Relaxed structures: Pnma Ru2Si(010) on F-43m ZrCoBi(110)

2 cells of Ru2Si(010) on 3 of ZrCoBi(110), with [001] along [1-1-2]; the film is strained by +2.3% and +1.5% in the plane and −2.4% along its normal. The learned potential PET-MAD placed the film on the substrate, for up to three pairs of terminations. DFT then relaxed up to 6 Å on each side of the interface, with the rest of the substrate held and the rest of the film rigid, and the same atoms of each slab alone.

The interface (33 Bi, 33 Co, 48 Ru, 24 Si and 33 Zr atoms), relaxed in r2SCAN+rVV10:
171
Lattice="4.361 6.1675 0 -8.7221 6.1675 0 0 0 48" pbc="T T F"
Bi -0.003 3.041 7.027
Bi -4.364 9.208 7.027
Bi -0.003 9.208 7.027
Zr -4.364 6.137 7.4
Zr -0.003 6.137 7.4
Zr -4.364 12.304 7.4
Co -2.184 4.608 7.465
Co 2.177 4.608 7.465
Co -2.184 10.776 7.465
Co -0.003 1.503 9.402
Zr -2.181 3.105 9.356
Zr 2.18 3.105 9.356
Co -4.364 7.671 9.402
Co -0.003 7.671 9.402
Zr -2.181 9.273 9.356
Bi -6.544 6.199 9.501
Bi -2.183 6.199 9.501
Bi 2.178 6.199 9.501
Bi -0.001 3.071 11.584
Co -2.182 4.622 11.63
Co 2.179 4.622 11.63
Zr -4.361 6.151 11.633
Zr 0 6.151 11.633
Bi -4.362 9.239 11.584
Bi -0.001 9.239 11.584
Co -2.182 10.79 11.63
Zr -4.361 12.318 11.633
Co 0 1.542 13.778
Zr -2.18 3.084 13.778
Zr 2.181 3.084 13.778
Bi -6.542 6.168 13.778
Bi -2.181 6.168 13.778
Bi 2.18 6.168 13.778
Co -4.361 7.709 13.778
Co 0 7.709 13.778
Zr -2.18 9.251 13.778
Zr 0 0 15.958
Bi -4.361 3.084 15.958
Bi 0 3.084 15.958
Co -6.542 4.626 15.958
Co -2.18 4.626 15.958
Co 2.18 4.626 15.958
Zr -4.361 6.168 15.958
Zr 0 6.168 15.958
Bi -4.361 9.251 15.958
Co 0 1.542 18.139
Zr -2.18 3.084 18.139
Zr 2.181 3.084 18.139
Bi -6.542 6.168 18.139
Bi -2.181 6.168 18.139
Bi 2.18 6.168 18.139
Co -4.361 7.709 18.139
Co 0 7.709 18.139
Zr -2.18 9.251 18.139
Zr 0 0 20.319
Bi -4.361 3.084 20.319
Bi 0 3.084 20.319
Co -6.542 4.626 20.319
Co -2.18 4.626 20.319
Co 2.18 4.626 20.319
Zr -4.361 6.168 20.319
Zr 0 6.168 20.319
Bi -4.361 9.251 20.319
Co 0 1.542 22.5
Zr -2.18 3.084 22.5
Zr 2.181 3.084 22.5
Bi -6.542 6.168 22.5
Bi -2.181 6.168 22.5
Bi 2.18 6.168 22.5
Co -4.361 7.709 22.5
Co 0 7.709 22.5
Zr -2.18 9.251 22.5
Bi -0.004 3.104 24.647
Bi -4.354 9.275 24.633
Bi -4.356 3.109 24.657
Co -6.542 4.642 24.712
Co -2.178 4.634 24.678
Co 2.188 4.63 24.69
Zr -8.704 6.189 24.701
Zr -4.379 6.186 24.701
Zr 0.003 6.19 24.673
Co 0.02 1.556 26.797
Zr -2.16 3.052 26.83
Co -4.335 7.745 26.807
Co -0.027 7.74 26.793
Zr -6.513 9.226 26.762
Zr -2.212 9.246 26.799
Bi -2.171 6.142 26.852
Bi 2.162 6.159 26.893
Bi -6.526 6.158 26.999
Bi -4.436 3.22 28.893
Bi 0.141 3.193 28.89
Bi -4.409 9.346 28.938
Zr -0.123 0.212 29.127
Co -2.065 4.534 29.073
Zr -0.067 6.319 29.082
Co 2.186 4.765 29.219
Zr -4.162 6.274 29.203
Co -6.635 4.772 29.376
Ru -0.998 2.241 31.127
Si 2.236 6.259 31.106
Ru 1.972 2.817 31.16
Si -6.954 6.466 31.184
Si -2.127 9.348 31.213
Ru -4.52 10.802 31.249
Si -2.776 3.802 31.279
Ru 0.168 4.926 31.252
Ru -2.242 6.136 31.254
Ru 0.055 7.931 31.267
Ru -4.164 7.989 31.303
Ru -4.93 5.202 31.419
Si 0.536 2.845 33.046
Ru 0.041 0.392 33.115
Ru 2.172 4.911 33.117
Ru -1.546 4.154 33.248
Si -3.682 6.161 33.243
Si -0.194 6.316 33.178
Ru -5.936 7.165 33.207
Ru -1.997 7.991 33.184
Si -4.793 9.405 33.225
Ru -2.5 10.714 33.23
Ru 1.93 7.695 33.281
Ru -4.276 3.544 33.373
Ru -0.613 2.322 35.134
Ru 2.057 2.933 35.113
Si 2.426 6.303 35.145
Si -7.258 6.603 35.139
Ru -4.486 10.824 35.147
Si -2.815 3.459 35.209
Ru 0.244 4.945 35.18
Ru -5.013 5.445 35.178
Ru -2.26 6.022 35.179
Ru -0.111 7.688 35.189
Ru -4.123 8.037 35.151
Si -1.943 9.405 35.171
Ru 0.072 0.455 37.14
Si 0.643 2.966 37.123
Ru -4.289 3.539 37.14
Ru -1.559 4.106 37.112
Ru 2.284 4.914 37.114
Si -3.718 6.049 37.123
Si -0.271 6.304 37.121
Ru -5.92 7.19 37.112
Ru 1.911 7.679 37.134
Ru -2.077 7.998 37.114
Si -4.632 9.388 37.121
Ru -2.45 10.762 37.134
Ru 0.238 4.904 39.017
Ru -2.231 6.038 39.016
Ru -4.123 7.988 39.017
Ru -6.592 9.121 39.016
Ru -0.651 2.32 39.106
Si -2.767 3.548 39.104
Ru -5.012 5.404 39.106
Si 2.409 6.238 39.103
Si -7.128 6.631 39.104
Ru -0.091 7.733 39.106
Si -1.952 9.321 39.103
Ru -4.452 10.817 39.106
Ru 0.07 0.433 40.908
Ru -4.29 3.517 40.908
Ru 1.928 7.684 40.906
Ru -2.433 10.768 40.906
Si 0.674 2.82 41.021
Ru -1.507 4.26 41.031
Ru 2.157 4.811 41.031
Si -3.687 5.903 41.021
Si -0.121 6.319 41.022
Ru -5.868 7.344 41.031
Ru -2.204 7.895 41.031
Si -4.482 9.402 41.022

The strained slab of Pnma Ru2Si(010) alone (48 Ru and 24 Si atoms), relaxed in r2SCAN+rVV10:
72
Lattice="4.361 6.1675 0 -8.7221 6.1675 0 0 0 23.04" pbc="T T F"
Ru -0.679 2.233 6.62
Si -2.85 3.668 6.615
Ru -5.04 5.317 6.62
Si 2.292 6.316 6.615
Si -7.211 6.751 6.615
Ru 0.008 7.829 6.621
Si -2.069 9.399 6.615
Ru -4.353 10.913 6.621
Ru 2.077 2.993 6.737
Ru 0.209 4.977 6.737
Ru -2.284 6.077 6.737
Ru -4.152 8.061 6.737
Ru -1.551 4.145 8.546
Ru 2.276 4.931 8.545
Ru -5.912 7.229 8.546
Ru -2.085 8.014 8.545
Ru 0.055 0.443 8.62
Si 0.583 2.948 8.559
Ru -4.306 3.527 8.62
Si -3.778 6.032 8.559
Si -0.246 6.401 8.559
Ru 1.941 7.734 8.62
Si -4.607 9.485 8.559
Ru -2.42 10.818 8.62
Ru -0.645 2.372 10.543
Ru 2.086 2.963 10.525
Si -2.857 3.549 10.535
Ru 0.241 4.98 10.525
Ru -5.006 5.455 10.543
Ru -2.275 6.047 10.525
Si 2.402 6.359 10.534
Si -7.218 6.633 10.535
Ru -0.112 7.753 10.543
Ru -4.12 8.064 10.525
Si -1.959 9.442 10.534
Ru -4.473 10.837 10.543
Ru 0.071 0.483 12.512
Si 0.642 2.993 12.495
Ru -4.29 3.566 12.512
Ru -1.56 4.134 12.485
Ru 2.283 4.942 12.486
Si -3.719 6.077 12.495
Si -0.272 6.332 12.494
Ru -5.921 7.217 12.485
Ru 1.91 7.706 12.507
Ru -2.078 8.025 12.486
Si -4.633 9.416 12.494
Ru -2.451 10.79 12.507
Ru 0.237 4.932 14.39
Ru -2.232 6.066 14.389
Ru -4.124 8.015 14.39
Ru -6.593 9.149 14.389
Ru -0.652 2.348 14.479
Si -2.768 3.575 14.476
Ru -5.013 5.432 14.479
Si 2.408 6.265 14.475
Si -7.129 6.659 14.476
Ru -0.092 7.761 14.479
Si -1.953 9.349 14.475
Ru -4.452 10.845 14.479
Ru 0.069 0.461 16.28
Ru -4.292 3.545 16.28
Ru 1.927 7.712 16.279
Ru -2.434 10.795 16.279
Si 0.672 2.847 16.393
Ru -1.508 4.288 16.403
Ru 2.156 4.839 16.403
Si -3.688 5.931 16.393
Si -0.122 6.346 16.394
Ru -5.869 7.372 16.403
Ru -2.205 7.923 16.403
Si -4.483 9.43 16.394
